Relaxed crystal structures

K2CaCdSb2 (Pmc21), relaxed in r2SCAN+rVV10:
{"group": "Pmc2_1", "cell": {"a": 4.84, "b": 9.846, "c": 7.894}, "sites": [["K", "2a", 0, 0.1658, 0], ["K", "2b", 0.5, 0.073, 0.3006], ["Ca", "2a", 0, 0.4541, 0.345], ["Cd", "2b", 0.5, 0.3239, 0.685], ["Sb", "2a", 0, 0.1859, 0.5747], ["Sb", "2b", 0.5, 0.3948, 0.0583]]}

K3AlSb2 (Ibam), relaxed in r2SCAN+rVV10:
{"group": "Ibam", "cell": {"a": 8.393, "b": 14.85, "c": 7.105}, "sites": [["Al", "4a", 0, 0, 0.25], ["K", "4b", 0.5, 0, 0.25], ["K", "8j", 0.3023, 0.3234, 0], ["Sb", "8j", 0.1857, 0.0941, 0]]}
